Relaxed structures from a DFT study of B on Si's site at the Si core of the basal 90° Shockley partial in SiC (P63mc)

They can include metastable forms and reference structures, such as a clean host or a free molecule. Learned potentials proposed many of the starting structures, and made any amorphous part.

The defect in the dipole's cell (BC448Si447, charge -1), relaxed in r2SCAN:
896
Lattice="19.5527 -20.1928 -1.5565 17.7566 20.1928 1.5522 0 0 12.3107" pbc="T T T"
Si 8.975 -2.388 -0.184
C 8.89 -5.506 -0.062
C 17.581 -17.966 -0.011
Si 19.367 -17.343 -0.007
C 19.454 -15.449 -0.009
Si 15.933 -14.8 -0.012
Si 21.241 -14.823 -0.01
C 15.968 -12.906 -0.011
C 21.283 -12.919 -0.012
Si 14.203 -12.278 -0.013
Si 19.51 -12.288 -0.011
Si 24.852 -12.306 -0.019
C 14.204 -10.402 -0.012
C 19.521 -10.394 -0.011
C 24.865 -10.395 -0.013
Si 12.428 -9.795 -0.015
Si 17.742 -9.766 -0.01
Si 23.084 -9.751 -0.011
Si 28.432 -9.755 -0.016
C 12.412 -7.918 -0.019
C 17.722 -7.872 -0.009
C 23.078 -7.84 -0.008
C 28.442 -7.828 -0.01
Si 8.883 -7.356 -0.036
Si 14.171 -7.285 -0.011
Si 19.491 -7.239 -0.008
Si 24.86 -7.19 -0.007
Si 30.235 -7.199 -0.016
C 14.131 -5.407 -0.007
C 19.438 -5.349 -0.005
C 24.834 -5.28 0
C 30.263 -5.285 -0.018
Si 10.645 -4.889 -0.018
Si 5.409 -4.814 -0.021
Si 15.876 -4.749 -0.004
Si 21.204 -4.701 -0.005
Si 32.089 -4.695 -0.01
Si 26.624 -4.605 0.023
C 10.654 -3.057 -0.007
C 5.492 -2.927 -0.018
C 15.775 -2.857 0.004
C 21.087 -2.808 -0.006
C 32.184 -2.804 -0.013
Si 13.99 -2.255 0.005
Si 3.791 -2.239 0.012
Si 19.27 -2.198 -0.001
Si 30.407 -2.103 -0.017
C 13.786 -0.367 0.03
C 19.059 -0.313 0.002
C 36.016 -0.305 -0.002
C 26.572 -2.678 0.07
Si 24.684 -2.071 0.053
C 4.056 -0.346 0.073
C 24.394 -0.175 0.133
Si 5.932 0.243 0.124
Si 11.992 0.228 0.073
Si 9.406 0.204 1.203
C 8.073 -3.029 1.364
C 8.967 2.095 1.414
C 20.232 -17.98 1.536
Si 22.038 -17.362 1.538
C 22.119 -15.465 1.53
C 16.803 -15.434 1.526
Si 18.579 -14.81 1.527
Si 23.918 -14.849 1.523
C 13.322 -12.886 1.525
C 18.622 -12.912 1.527
C 23.953 -12.937 1.522
Si 16.853 -12.284 1.526
Si 22.177 -12.293 1.526
C 11.547 -10.416 1.523
C 16.859 -10.398 1.527
C 22.191 -10.392 1.528
C 27.539 -10.406 1.523
Si 9.772 -9.812 1.52
Si 15.083 -9.778 1.527
Si 20.408 -9.76 1.529
Si 25.76 -9.749 1.526
C 9.765 -7.945 1.51
C 15.064 -7.894 1.526
C 20.392 -7.859 1.531
C 25.763 -7.827 1.53
Si 11.53 -7.328 1.525
Si 16.825 -7.257 1.53
Si 22.169 -7.22 1.531
Si 27.55 -7.178 1.533
C 6.257 -5.458 1.516
C 11.51 -5.465 1.53
C 16.774 -5.371 1.534
C 22.121 -5.326 1.534
C 27.557 -5.261 1.541
Si 8.03 -4.879 1.458
Si 13.243 -4.789 1.531
Si 18.528 -4.725 1.534
Si 23.897 -4.666 1.534
Si 29.382 -4.639 1.532
C 2.891 -2.872 1.543
C 13.169 -2.897 1.544
C 18.414 -2.832 1.538
C 23.776 -2.776 1.535
C 29.446 -2.741 1.532
Si 6.373 -2.359 1.527
Si 11.397 -2.312 1.528
Si 16.612 -2.217 1.544
Si 21.943 -2.173 1.536
Si 33.125 -2.173 1.53
C 21.692 -0.292 1.534
C 33.392 -0.285 1.523
Si 19.897 0.328 1.541
Si 35.173 0.333 1.537
Si 29.908 0.393 1.484
B 24.732 0.579 1.53
C 19.725 2.22 1.544
C 24.903 2.181 1.549
C 30.066 2.291 1.541
Si 5.18 2.797 1.546
Si 10.752 2.757 1.517
Si 16.154 2.821 1.548
Si 21.47 2.867 1.542
Si 31.846 2.886 1.534
C 5.248 4.699 1.537
C 10.687 4.66 1.532
C 16.067 4.712 1.544
C 21.393 4.749 1.544
C 31.917 4.777 1.539
Si 7.055 5.31 1.51
Si 12.469 5.316 1.541
Si 17.838 5.354 1.543
Si 23.15 5.39 1.546
Si 28.407 5.435 1.543
C 7.077 7.232 1.528
C 12.443 7.227 1.542
C 17.797 7.249 1.543
C 23.118 7.273 1.544
C 28.414 7.309 1.541
Si 10.654 7.857 1.539
Si 16.013 7.869 1.544
Si 21.343 7.882 1.543
Si 26.646 7.908 1.544
C 10.657 9.774 1.542
C 16.007 9.763 1.544
C 21.329 9.761 1.542
C 26.642 9.772 1.536
Si 14.229 10.402 1.544
Si 19.559 10.393 1.543
Si 24.867 10.378 1.538
C 24.866 12.248 1.534
C 14.252 12.307 1.547
C 19.572 12.284 1.545
Si 16.04 12.929 1.547
Si 21.348 12.896 1.542
C 21.39 14.779 1.543
Si 27.642 -2.057 1.573
C 11.156 -0.422 1.594
C 1.348 -0.318 1.554
C 16.394 -0.331 1.561
Si 3.152 0.302 1.57
Si 14.572 0.284 1.585
C 3.353 2.194 1.553
C 14.382 2.177 1.552
Si 26.637 2.892 1.571
C 26.643 4.788 1.563
C 16.098 14.821 1.55
Si 17.892 15.448 1.55
C 18.009 17.344 1.557
Si 16.258 17.993 1.554
C 28.025 -0.197 1.663
C 6.746 -0.523 1.76
C 8.279 -0.528 2.473
Si 8.809 -2.359 2.907
C 24.403 -0.183 2.925
Si 8.883 -7.343 3.044
C 8.879 -5.482 3.02
Si 24.68 -2.081 3.023
C 30.792 -0.243 3.008
Si 32.549 0.357 3.049
Si 7.941 2.72 2.974
C 7.953 4.643 3.027
C 17.57 -17.965 3.066
Si 19.361 -17.343 3.07
C 19.45 -15.448 3.068
Si 15.943 -14.787 3.066
Si 21.237 -14.822 3.067
C 15.974 -12.899 3.066
C 21.281 -12.919 3.065
Si 14.204 -12.282 3.066
Si 19.508 -12.288 3.067
Si 24.854 -12.308 3.059
C 14.206 -10.406 3.066
C 19.52 -10.395 3.068
C 24.867 -10.396 3.064
Si 12.43 -9.799 3.062
Si 17.741 -9.767 3.067
Si 23.084 -9.752 3.067
Si 28.432 -9.755 3.064
C 12.418 -7.929 3.059
C 17.72 -7.874 3.069
C 23.077 -7.841 3.069
C 28.442 -7.827 3.072
Si 14.173 -7.286 3.064
Si 19.49 -7.24 3.07
Si 24.86 -7.191 3.069
Si 30.234 -7.198 3.075
C 14.134 -5.407 3.066
C 19.436 -5.35 3.073
C 24.833 -5.283 3.068
C 30.261 -5.283 3.083
Si 5.41 -4.82 3.065
Si 10.619 -4.834 3.05
Si 15.875 -4.747 3.073
Si 21.202 -4.704 3.072
Si 32.086 -4.692 3.074
Si 26.621 -4.606 3.066
C 5.497 -2.942 3.074
C 10.576 -2.938 3.058
C 15.772 -2.853 3.081
C 21.081 -2.812 3.074
C 32.18 -2.799 3.078
C 26.566 -2.676 3.057
Si 3.786 -2.249 3.082
Si 13.982 -2.248 3.088
Si 19.266 -2.198 3.078
Si 30.404 -2.102 3.066
C 3.974 -0.35 3.112
C 13.701 -0.366 3.143
C 19.047 -0.314 3.076
C 36.014 -0.304 3.085
Si 5.766 0.24 3.148
Si 0.507 0.32 3.099
Si 17.249 0.311 3.089
Si 22.537 0.366 3.054
C 6.068 2.131 3.069
C 11.662 2.119 3.088
C 17.069 2.204 3.084
C 22.346 2.248 3.083
C 32.701 2.253 3.073
C 27.52 2.376 3.133
Si 13.453 2.782 3.092
Si 18.825 2.843 3.08
Si 24.085 2.889 3.088
Si 34.476 2.866 3.075
Si 29.266 2.99 3.081
C 13.376 4.681 3.082
C 18.739 4.73 3.081
C 24.033 4.771 3.084
C 29.293 4.846 3.077
Si 9.758 5.281 3.066
Si 15.157 5.335 3.084
Si 20.5 5.372 3.081
Si 25.783 5.423 3.09
Si 31.063 5.429 3.077
C 9.757 7.209 3.076
C 15.121 7.238 3.083
C 20.461 7.26 3.081
C 25.767 7.298 3.083
Si 7.977 7.867 3.07
Si 13.332 7.861 3.083
Si 18.683 7.877 3.082
Si 23.995 7.895 3.08
Si 29.304 7.909 3.078
C 13.331 9.767 3.084
C 18.672 9.763 3.082
C 23.983 9.764 3.077
Si 11.552 10.422 3.082
Si 16.898 10.398 3.083
Si 22.212 10.386 3.08
C 11.569 12.344 3.086
C 16.919 12.295 3.085
C 22.217 12.267 3.08
Si 18.7 12.916 3.085
Si 23.991 12.865 3.073
Si 13.367 12.951 3.086
C 13.415 14.846 3.089
C 18.755 14.806 3.088
Si 20.539 15.426 3.085
Si 15.224 15.466 3.089
C 15.337 17.361 3.093
Si 18.913 17.978 3.097
Si 11.822 0.219 3.189
Si 27.834 0.562 3.39
Si 8.341 0.213 4.295
C 8.059 -3.008 4.497
Si 29.94 0.531 4.468
C 8.796 2.082 4.504
C 20.227 -17.979 4.609
Si 22.033 -17.359 4.612
C 22.117 -15.463 4.605
C 16.8 -15.436 4.606
Si 18.578 -14.811 4.608
Si 23.916 -14.848 4.598
C 13.32 -12.892 4.605
C 18.621 -12.913 4.606
C 23.952 -12.936 4.598
Si 16.853 -12.284 4.607
Si 22.176 -12.293 4.603
C 11.549 -10.412 4.601
C 16.859 -10.398 4.607
C 22.191 -10.392 4.605
C 27.538 -10.407 4.6
Si 9.772 -9.812 4.595
Si 15.083 -9.777 4.605
Si 20.409 -9.758 4.607
Si 25.76 -9.748 4.604
C 9.766 -7.947 4.582
C 15.063 -7.892 4.605
C 20.394 -7.857 4.608
C 25.76 -7.825 4.608
Si 11.529 -7.326 4.589
Si 16.824 -7.256 4.608
Si 22.172 -7.216 4.609
Si 27.544 -7.17 4.61
C 6.258 -5.464 4.597
C 11.508 -5.46 4.583
C 16.773 -5.37 4.611
C 22.128 -5.317 4.61
C 27.533 -5.238 4.619
Si 8.021 -4.87 4.557
Si 13.249 -4.799 4.605
Si 18.528 -4.725 4.613
Si 23.908 -4.653 4.602
Si 29.337 -4.595 4.608
C 2.893 -2.867 4.623
C 13.184 -2.918 4.616
C 18.413 -2.832 4.617
C 23.812 -2.745 4.59
C 29.333 -2.625 4.605
Si 11.417 -2.365 4.628
Si 6.378 -2.3 4.61
Si 16.614 -2.217 4.621
Si 21.953 -2.167 4.606
Si 33.123 -2.172 4.61
C 1.363 -0.318 4.647
C 16.407 -0.331 4.628
C 21.688 -0.29 4.588
C 33.354 -0.281 4.608
Si 14.598 0.286 4.644
Si 19.891 0.329 4.607
Si 35.153 0.335 4.619
Si 25.096 0.4 4.566
C 3.367 2.189 4.637
C 14.398 2.18 4.626
C 19.716 2.221 4.619
C 24.953 2.29 4.632
C 30.128 2.383 4.614
Si 10.683 2.685 4.601
Si 5.2 2.783 4.63
Si 16.162 2.824 4.623
Si 21.46 2.866 4.617
Si 31.879 2.928 4.615
C 10.654 4.62 4.612
C 5.255 4.689 4.617
C 16.071 4.713 4.621
C 21.39 4.75 4.619
C 26.658 4.833 4.638
C 31.934 4.804 4.616
Si 7.062 5.296 4.589
Si 12.452 5.296 4.618
Si 17.84 5.355 4.621
Si 23.143 5.401 4.615
Si 28.423 5.441 4.626
C 7.079 7.224 4.605
C 12.435 7.216 4.619
C 17.799 7.25 4.621
C 23.115 7.28 4.616
C 28.423 7.312 4.621
Si 10.652 7.857 4.615
Si 16.014 7.87 4.621
Si 21.341 7.885 4.619
Si 26.649 7.907 4.618
C 10.657 9.774 4.619
C 16.007 9.764 4.622
C 21.327 9.763 4.619
C 26.642 9.77 4.611
Si 14.23 10.405 4.622
Si 19.557 10.394 4.621
Si 24.868 10.38 4.614
C 14.252 12.309 4.625
C 19.572 12.284 4.623
C 24.867 12.252 4.611
Si 16.041 12.93 4.625
Si 21.347 12.895 4.62
C 16.098 14.823 4.628
C 21.389 14.777 4.622
Si 17.893 15.45 4.628
C 18.008 17.347 4.635
Si 16.256 17.995 4.633
Si 27.369 -2.053 4.653
C 6.596 -0.403 4.689
Si 3.18 0.297 4.67
Si 26.667 2.973 4.658
C 11.027 -0.535 4.839
C 26.86 -0.228 4.757
C 9.485 -0.555 5.515
Si 8.976 -2.388 5.972
C 17.573 -17.966 6.144
Si 19.363 -17.344 6.148
C 19.452 -15.449 6.146
Si 15.933 -14.8 6.145
Si 21.239 -14.824 6.145
C 15.968 -12.907 6.144
C 21.282 -12.92 6.143
Si 14.202 -12.28 6.144
Si 19.509 -12.288 6.144
Si 24.852 -12.306 6.137
C 14.204 -10.403 6.142
C 19.52 -10.394 6.145
C 24.865 -10.394 6.142
Si 12.428 -9.793 6.14
Si 17.742 -9.766 6.145
Si 23.083 -9.751 6.144
Si 28.432 -9.755 6.139
C 12.412 -7.917 6.136
C 17.722 -7.872 6.146
C 23.076 -7.84 6.147
C 28.441 -7.828 6.145
Si 8.883 -7.357 6.12
Si 14.172 -7.284 6.144
Si 19.491 -7.238 6.148
Si 24.857 -7.189 6.147
Si 30.234 -7.2 6.138
C 8.89 -5.506 6.093
C 14.132 -5.406 6.148
C 30.26 -5.286 6.134
Si 10.645 -4.889 6.137
Si 5.409 -4.814 6.135
Si 21.205 -4.7 6.15
Si 32.08 -4.686 6.145
C 10.654 -3.057 6.148
C 5.492 -2.927 6.138
C 21.089 -2.806 6.15
C 32.162 -2.784 6.14
Si 30.372 -2.1 6.13
C 24.229 -0.253 6.099
C 30.641 -0.214 6.085
Si 22.49 0.354 6.137
Si 32.485 0.368 6.128
C 11.689 2.121 6.144
Si 7.952 2.723 6.092
Si 24.061 2.934 6.149
C 7.957 4.646 6.127
Si 9.758 5.284 6.146
Si 7.977 7.867 6.147
C 19.439 -5.348 6.15
C 24.827 -5.277 6.151
Si 15.877 -4.748 6.152
Si 26.619 -4.61 6.179
C 15.777 -2.856 6.16
C 26.559 -2.682 6.229
Si 13.992 -2.255 6.162
Si 3.791 -2.239 6.167
Si 19.271 -2.195 6.155
Si 24.643 -2.103 6.164
C 13.788 -0.367 6.187
C 4.058 -0.346 6.229
C 19.057 -0.311 6.16
C 36.005 -0.303 6.155
Si 11.993 0.228 6.229
Si 0.494 0.322 6.171
Si 17.245 0.311 6.171
C 6.099 2.141 6.185
C 17.067 2.203 6.166
C 22.339 2.248 6.151
C 32.692 2.255 6.155
C 27.503 2.36 6.207
Si 13.466 2.794 6.156
Si 18.825 2.84 6.162
Si 29.262 2.939 6.172
Si 34.472 2.864 6.159
C 13.382 4.688 6.158
C 18.74 4.728 6.16
C 24.024 4.804 6.152
C 29.289 4.816 6.165
Si 15.16 5.338 6.159
Si 20.501 5.371 6.16
Si 25.779 5.446 6.167
Si 31.058 5.418 6.158
C 9.758 7.212 6.153
C 15.123 7.239 6.159
C 20.462 7.261 6.159
C 25.766 7.313 6.159
Si 13.333 7.86 6.157
Si 18.683 7.877 6.16
Si 23.992 7.899 6.157
Si 29.308 7.915 6.157
C 13.333 9.765 6.159
C 18.672 9.763 6.16
C 23.981 9.767 6.154
Si 11.554 10.418 6.159
Si 16.898 10.398 6.161
Si 22.211 10.387 6.157
C 11.574 12.334 6.162
C 16.919 12.296 6.163
C 22.217 12.268 6.158
Si 18.7 12.917 6.162
Si 23.991 12.862 6.152
Si 13.369 12.951 6.164
C 13.418 14.849 6.167
C 18.755 14.807 6.165
Si 20.54 15.429 6.164
Si 15.224 15.468 6.167
C 15.334 17.364 6.17
Si 18.914 17.979 6.177
Si 5.933 0.243 6.28
Si 27.152 0.541 6.477
Si 9.407 0.204 7.359
C 8.073 -3.029 7.519
Si 8.03 -4.879 7.613
Si 25.081 0.541 7.569
C 8.968 2.095 7.57
C 20.23 -17.98 7.689
Si 22.037 -17.362 7.693
C 22.118 -15.465 7.685
C 16.802 -15.435 7.683
Si 18.579 -14.811 7.684
Si 23.917 -14.849 7.678
C 13.324 -12.885 7.683
C 18.621 -12.912 7.683
C 23.953 -12.937 7.677
Si 16.853 -12.284 7.682
Si 22.177 -12.293 7.682
C 11.548 -10.41 7.679
C 16.859 -10.398 7.683
C 22.191 -10.391 7.683
C 27.539 -10.405 7.678
Si 9.772 -9.811 7.677
Si 15.083 -9.778 7.682
Si 20.408 -9.759 7.684
Si 25.759 -9.747 7.681
C 9.764 -7.945 7.666
C 15.064 -7.893 7.681
C 20.393 -7.858 7.686
C 25.761 -7.825 7.686
Si 11.53 -7.328 7.681
Si 16.825 -7.256 7.685
Si 22.169 -7.219 7.687
Si 27.549 -7.18 7.688
C 6.258 -5.458 7.671
C 11.51 -5.465 7.685
C 16.775 -5.37 7.69
C 22.121 -5.324 7.69
C 27.557 -5.265 7.696
Si 13.243 -4.789 7.686
Si 18.531 -4.723 7.691
Si 23.896 -4.663 7.692
Si 29.385 -4.648 7.689
C 2.89 -2.872 7.697
C 13.169 -2.897 7.699
C 18.418 -2.83 7.697
C 23.779 -2.769 7.697
C 29.454 -2.756 7.691
Si 6.374 -2.359 7.683
Si 11.398 -2.312 7.683
Si 16.616 -2.216 7.702
Si 21.946 -2.167 7.695
Si 33.11 -2.17 7.688
Si 27.658 -2.088 7.736
C 11.157 -0.422 7.75
C 1.346 -0.318 7.707
C 16.4 -0.331 7.721
C 21.694 -0.287 7.697
C 33.342 -0.279 7.67
Si 3.151 0.302 7.724
Si 14.575 0.284 7.743
Si 19.9 0.33 7.703
Si 35.147 0.335 7.687
Si 29.924 0.387 7.705
C 3.352 2.194 7.707
C 14.383 2.177 7.709
C 19.723 2.221 7.7
C 30.076 2.282 7.71
C 24.9 2.392 7.697
Si 5.18 2.797 7.701
Si 10.752 2.757 7.672
Si 16.156 2.821 7.705
Si 21.469 2.865 7.697
Si 31.848 2.886 7.703
Si 26.648 3.007 7.733
C 5.247 4.699 7.692
C 10.687 4.66 7.688
C 16.068 4.712 7.7
C 21.394 4.75 7.699
C 31.917 4.776 7.698
C 26.657 4.861 7.71
Si 7.055 5.31 7.665
Si 12.469 5.316 7.696
Si 17.839 5.354 7.7
Si 23.146 5.404 7.701
Si 28.424 5.454 7.7
C 7.076 7.232 7.683
C 12.443 7.227 7.697
C 17.798 7.249 7.699
C 23.116 7.283 7.698
C 28.424 7.322 7.694
Si 10.654 7.857 7.694
Si 16.013 7.869 7.699
Si 21.342 7.885 7.698
Si 26.649 7.914 7.696
C 10.657 9.774 7.697
C 16.006 9.763 7.7
C 21.328 9.764 7.697
C 26.643 9.777 7.69
Si 14.229 10.403 7.7
Si 19.558 10.395 7.699
Si 24.866 10.379 7.693
C 24.865 12.248 7.69
C 14.251 12.308 7.702
C 19.572 12.285 7.7
Si 16.04 12.93 7.702
Si 21.347 12.897 7.697
C 16.096 14.824 7.705
C 21.39 14.779 7.699
Si 17.891 15.45 7.706
C 18.005 17.346 7.712
Si 16.253 17.995 7.71
C 28.147 -0.246 7.804
C 6.747 -0.523 7.915
C 8.279 -0.528 8.629
Si 8.809 -2.359 9.062
Si 7.94 2.72 9.129
C 17.575 -17.966 9.222
Si 19.362 -17.343 9.226
C 19.451 -15.448 9.223
Si 15.942 -14.788 9.223
Si 21.238 -14.822 9.222
C 15.975 -12.899 9.222
C 21.281 -12.919 9.221
Si 14.205 -12.28 9.222
Si 19.509 -12.288 9.222
Si 24.854 -12.308 9.214
C 14.206 -10.405 9.221
C 19.52 -10.394 9.223
C 24.866 -10.395 9.22
Si 12.43 -9.799 9.219
Si 17.741 -9.767 9.223
Si 23.084 -9.751 9.222
Si 28.432 -9.755 9.22
C 12.418 -7.928 9.215
C 17.721 -7.873 9.224
C 23.077 -7.84 9.225
C 28.442 -7.828 9.228
Si 8.883 -7.343 9.2
Si 14.173 -7.286 9.219
Si 19.491 -7.238 9.226
Si 24.859 -7.188 9.226
Si 30.234 -7.2 9.231
C 8.879 -5.482 9.176
C 14.134 -5.407 9.221
C 19.439 -5.348 9.23
C 24.831 -5.277 9.229
C 30.263 -5.287 9.24
Si 5.41 -4.82 9.221
Si 10.619 -4.834 9.206
Si 15.876 -4.747 9.228
Si 21.205 -4.7 9.231
Si 32.088 -4.694 9.231
Si 26.624 -4.612 9.224
C 5.497 -2.941 9.229
C 10.576 -2.938 9.213
C 15.772 -2.853 9.236
C 21.091 -2.807 9.238
C 32.183 -2.805 9.238
C 26.573 -2.687 9.215
Si 3.785 -2.249 9.237
Si 13.982 -2.249 9.243
Si 19.274 -2.197 9.238
Si 24.688 -2.097 9.211
Si 30.412 -2.094 9.237
C 19.066 -0.313 9.244
C 36.005 -0.303 9.23
C 24.4 -0.221 9.192
C 30.775 -0.246 9.231
Si 0.502 0.32 9.249
Si 22.57 0.363 9.215
Si 32.524 0.353 9.234
C 6.068 2.131 9.224
C 11.662 2.119 9.244
C 17.073 2.204 9.242
C 22.352 2.249 9.238
C 32.702 2.25 9.236
Si 13.454 2.782 9.247
Si 18.829 2.842 9.239
Si 24.07 2.932 9.249
Si 34.474 2.864 9.235
Si 29.264 2.974 9.249
C 7.953 4.643 9.182
C 13.377 4.681 9.238
C 18.742 4.729 9.238
C 24.028 4.804 9.249
C 29.295 4.844 9.233
Si 9.758 5.281 9.222
Si 15.157 5.335 9.239
Si 20.503 5.371 9.239
Si 31.063 5.427 9.237
Si 25.78 5.452 9.248
C 9.757 7.21 9.231
C 15.121 7.238 9.238
C 20.463 7.261 9.238
C 25.766 7.318 9.238
Si 7.977 7.867 9.225
Si 13.332 7.861 9.238
Si 18.684 7.876 9.238
Si 23.992 7.9 9.239
Si 29.308 7.916 9.234
C 13.331 9.767 9.239
C 18.672 9.763 9.237
C 23.981 9.768 9.234
Si 11.552 10.422 9.237
Si 16.899 10.398 9.238
Si 22.211 10.388 9.236
C 11.568 12.345 9.24
C 16.919 12.296 9.24
C 22.216 12.269 9.236
Si 18.7 12.917 9.24
Si 23.99 12.865 9.229
Si 13.366 12.953 9.24
C 18.755 14.806 9.242
C 13.412 14.851 9.241
Si 20.539 15.426 9.24
Si 15.22 15.469 9.244
C 15.327 17.367 9.246
C 3.974 -0.35 9.267
C 13.701 -0.366 9.298
Si 5.766 0.24 9.303
Si 11.822 0.219 9.345
Si 17.259 0.311 9.25
C 27.5 2.406 9.263
Si 18.911 17.979 9.251
Si 27.846 0.578 9.467
Si 8.34 0.213 10.45
C 9.765 -7.948 10.739
Si 11.528 -7.326 10.745
C 11.508 -5.46 10.738
Si 8.021 -4.87 10.712
C 8.059 -3.008 10.653
C 8.795 2.082 10.66
Si 7.062 5.296 10.744
C 20.23 -17.979 10.764
Si 22.035 -17.359 10.767
C 22.118 -15.463 10.76
C 16.803 -15.436 10.762
Si 18.579 -14.811 10.763
Si 23.917 -14.847 10.753
C 13.322 -12.886 10.761
C 18.622 -12.913 10.762
C 23.953 -12.936 10.753
Si 16.853 -12.284 10.762
Si 22.177 -12.293 10.758
C 11.548 -10.415 10.759
C 16.859 -10.398 10.762
C 22.191 -10.391 10.761
C 27.538 -10.407 10.755
Si 9.772 -9.813 10.752
Si 15.083 -9.777 10.76
Si 20.41 -9.757 10.762
Si 25.76 -9.748 10.759
C 15.063 -7.891 10.76
C 20.396 -7.855 10.764
C 25.761 -7.825 10.764
Si 16.825 -7.256 10.763
Si 22.174 -7.213 10.765
Si 27.546 -7.17 10.766
C 6.258 -5.464 10.753
C 16.773 -5.371 10.767
C 22.133 -5.313 10.768
C 27.537 -5.24 10.775
Si 13.249 -4.8 10.76
Si 18.528 -4.725 10.768
Si 23.914 -4.644 10.774
Si 29.342 -4.594 10.767
C 2.893 -2.867 10.777
C 13.183 -2.919 10.771
C 18.413 -2.833 10.773
C 23.829 -2.729 10.783
C 29.345 -2.626 10.769
Si 11.416 -2.365 10.783
Si 6.377 -2.3 10.765
Si 16.615 -2.218 10.776
Si 21.97 -2.166 10.773
Si 33.133 -2.176 10.767
Si 27.387 -2.054 10.8
C 6.595 -0.403 10.844
C 1.362 -0.318 10.797
C 16.408 -0.332 10.783
C 21.745 -0.286 10.77
C 33.377 -0.288 10.764
C 26.876 -0.233 10.837
Si 3.179 0.297 10.823
Si 14.598 0.286 10.799
Si 19.919 0.331 10.777
Si 35.16 0.334 10.772
Si 25.149 0.42 10.81
Si 29.841 0.54 10.781
C 3.367 2.189 10.791
C 14.399 2.18 10.781
C 19.725 2.22 10.778
C 24.954 2.3 10.773
C 30.125 2.397 10.782
Si 10.683 2.685 10.756
Si 5.2 2.783 10.784
Si 16.163 2.824 10.779
Si 21.47 2.863 10.777
Si 31.873 2.922 10.776
Si 26.655 3 10.793
C 10.654 4.62 10.767
C 5.255 4.689 10.772
C 16.072 4.713 10.777
C 21.394 4.748 10.778
C 31.935 4.803 10.775
C 26.656 4.855 10.784
Si 12.452 5.296 10.773
Si 17.841 5.355 10.776
Si 23.147 5.401 10.786
Si 28.424 5.449 10.778
C 7.079 7.224 10.76
C 12.435 7.216 10.774
C 17.799 7.25 10.776
C 23.117 7.28 10.781
C 28.424 7.32 10.773
Si 10.652 7.857 10.771
Si 16.014 7.87 10.776
Si 21.342 7.885 10.777
Si 26.649 7.909 10.778
C 10.657 9.774 10.774
C 16.007 9.764 10.777
C 21.328 9.763 10.775
C 26.642 9.772 10.77
Si 14.23 10.405 10.776
Si 19.558 10.394 10.777
Si 24.868 10.381 10.771
C 14.252 12.309 10.778
C 19.572 12.284 10.778
C 24.867 12.253 10.767
Si 16.04 12.93 10.779
Si 21.346 12.896 10.776
C 16.097 14.823 10.78
C 21.389 14.777 10.777
Si 17.892 15.45 10.782
C 18.006 17.348 10.788
Si 16.253 17.995 10.786
C 11.026 -0.535 10.994
C 9.484 -0.555 11.67
Si 27.813 0.588 12.243
Si 7.952 2.723 12.247
C 30.766 -0.254 12.279
Si 0.499 0.321 12.325
Si 17.246 0.311 12.324
Si 32.532 0.35 12.298
Si 22.55 0.366 12.328
C 6.098 2.141 12.34
C 11.689 2.121 12.299
C 17.069 2.203 12.32
C 22.351 2.249 12.314
C 32.701 2.247 12.311
C 27.489 2.413 12.328
Si 13.466 2.794 12.31
Si 18.828 2.84 12.317
Si 24.091 2.892 12.317
Si 34.476 2.862 12.315
Si 29.254 2.969 12.312
C 7.957 4.646 12.282
C 13.381 4.688 12.312
C 18.74 4.728 12.316
C 24.035 4.773 12.323
C 29.29 4.841 12.321
Si 9.758 5.284 12.301
Si 15.16 5.338 12.313
Si 20.501 5.37 12.315
Si 25.785 5.425 12.331
Si 31.059 5.426 12.313
C 9.758 7.212 12.308
C 15.123 7.239 12.314
C 20.462 7.26 12.315
C 25.767 7.3 12.32
Si 7.977 7.867 12.303
Si 13.333 7.86 12.312
Si 18.683 7.876 12.315
Si 23.996 7.895 12.317
Si 29.305 7.911 12.314
C 13.333 9.765 12.314
C 18.672 9.763 12.316
C 23.983 9.765 12.311
Si 11.554 10.417 12.315
Si 16.898 10.398 12.316
Si 22.212 10.386 12.313
C 11.574 12.333 12.319
C 16.919 12.296 12.318
C 22.217 12.267 12.313
Si 13.37 12.948 12.319
Si 18.7 12.917 12.317
Si 23.991 12.863 12.308
C 13.421 14.841 12.321
C 18.755 14.807 12.32
Si 20.539 15.429 12.319
Si 15.226 15.465 12.322
C 15.342 17.36 12.326
Si 18.914 17.979 12.331
